Relaxed crystal structures

In6WO12 (R-3), relaxed in PBE:
{"group": "R-3", "cell": {"a": 9.639, "c": 9.056}, "sites": [["In", "18f", 0.0329, 0.2489, 0.6446], ["W", "3a", 0, 0, 0], ["O", "18f", 0.0144, 0.1746, 0.8813], ["O", "18f", 0.0189, 0.2189, 0.3949]]}

Y6WO12 (R-3), relaxed in PBE:
{"group": "R-3", "cell": {"a": 9.819, "c": 9.38}, "sites": [["Y", "18f", 0.041, 0.2539, 0.6434], ["W", "3a", 0, 0, 0], ["O", "18f", 0.0352, 0.1817, 0.8872], ["O", "18f", 0.0312, 0.223, 0.4]]}

Lu6WO12 (R-3), relaxed in PBE:
{"group": "R-3", "cell": {"a": 9.688, "c": 9.202}, "sites": [["Lu", "18f", 0.0385, 0.2527, 0.642], ["W", "3a", 0, 0, 0], ["O", "18f", 0.0313, 0.1822, 0.8848], ["O", "18f", 0.0295, 0.2206, 0.3981]]}

HfW2O8 (P-3m1), relaxed in PBE:
{"group": "P-3m1", "cell": {"a": 5.909, "c": 6.566}, "sites": [["Hf", "1a", 0, 0, 0], ["W", "2d", "1/3", "2/3", 0.2734], ["O", "2d", "1/3", "2/3", 0.5368], ["O", "6i", 0.1668, 0.3336, 0.1808]]}

Hf2WO7 (P-1), relaxed in PBE:
{"group": "P-1", "cell": {"a": 9.288, "b": 4.939, "c": 5.704, "alpha": 90.96, "beta": 92.21, "gamma": 76.42}, "sites": [["Hf", "1a", 0, 0, 0], ["Hf", "1g", 0, 0.5, 0.5], ["Hf", "2i", 0.2985, 0.3818, 0.1939], ["W", "2i", 0.3033, 0.8756, 0.6962], ["O", "2i", 0.088, 0.289, 0.2011], ["O", "2i", 0.0862, 0.1333, 0.699], ["O", "2i", 0.2095, 0.7208, 0.9909], ["O", "2i", 0.2081, 0.6089, 0.5086], ["O", "2i", 0.347, 0.1274, 0.9133], ["O", "2i", 0.3432, 0.0375, 0.437], ["O", "2i", 0.4793, 0.6183, 0.7443]]}

Hf2WO7 (C2), relaxed in PBE:
{"group": "C2", "cell": {"a": 18.94, "b": 5.746, "c": 4.892, "beta": 107.46}, "sites": [["Hf", "2a", 0, -0.0087, 0], ["Hf", "2b", 0, 0.5, 0.5], ["Hf", "4c", 0.1477, 0.1668, 0.6735], ["W", "4c", 0.1526, 0.6724, 0.1796], ["O", "4c", 0.0471, 0.2024, 0.3457], ["O", "4c", 0.0482, 0.6983, 0.26], ["O", "4c", 0.0995, 0.9415, 0.8961], ["O", "4c", 0.1011, 0.4628, 0.8394], ["O", "4c", 0.1761, 0.9062, 0.4486], ["O", "4c", 0.1746, 0.4278, 0.4145], ["O", "4c", 0.2395, 0.6898, 0.0896]]}

Hf2WO7 (P-3), relaxed in PBE:
{"group": "P-3", "cell": {"a": 5.429, "c": 11.906}, "sites": [["Hf", "2d", "1/3", "2/3", -0.0038], ["Hf", "2c", 0, 0, 0.1887], ["W", "2d", "1/3", "2/3", 0.3507], ["O", "6g", 0.3352, -0.0003, 0.0915], ["O", "6g", 0.2619, 0.325, 0.2965], ["O", "2d", "1/3", "2/3", 0.4954]]}

La6WO12 (R-3), relaxed in PBE:
{"group": "R-3", "cell": {"a": 10.347, "c": 9.976}, "sites": [["La", "18f", 0.0471, 0.2557, 0.6485], ["W", "3a", 0, 0, 0], ["O", "18f", 0.0386, 0.1752, 0.8933], ["O", "18f", 0.0365, 0.2274, 0.4042]]}

Hf2WO7 (C2221), relaxed in PBE:
{"group": "C222_1", "cell": {"a": 5.565, "b": 18.636, "c": 5.564}, "sites": [["Hf", "4a", 0.2486, 0, 0], ["Hf", "4b", 0, 0.3546, 0.25], ["W", "4b", 0, 0.1461, 0.25], ["O", "4b", 0, 0.0296, 0.25], ["O", "4b", 0, 0.244, 0.25], ["O", "4b", 0, 0.4694, 0.25], ["O", "8c", 0.2384, 0.1447, 0.4871], ["O", "8c", 0.24, 0.1183, 0.0085]]}

Zr2WO7 (P-1), relaxed in PBE:
{"group": "P-1", "cell": {"a": 9.324, "b": 4.958, "c": 5.726, "alpha": 91.07, "beta": 92.25, "gamma": 76.6}, "sites": [["Zr", "1a", 0, 0, 0], ["Zr", "1g", 0, 0.5, 0.5], ["Zr", "2i", 0.2999, 0.3847, 0.1908], ["W", "2i", 0.3024, 0.8773, 0.6938], ["O", "2i", 0.0887, 0.2905, 0.2011], ["O", "2i", 0.087, 0.1318, 0.6984], ["O", "2i", 0.2095, 0.7219, 0.9897], ["O", "2i", 0.2081, 0.6114, 0.5088], ["O", "2i", 0.3462, 0.1282, 0.9124], ["O", "2i", 0.3432, 0.0385, 0.4374], ["O", "2i", 0.4771, 0.621, 0.7439]]}
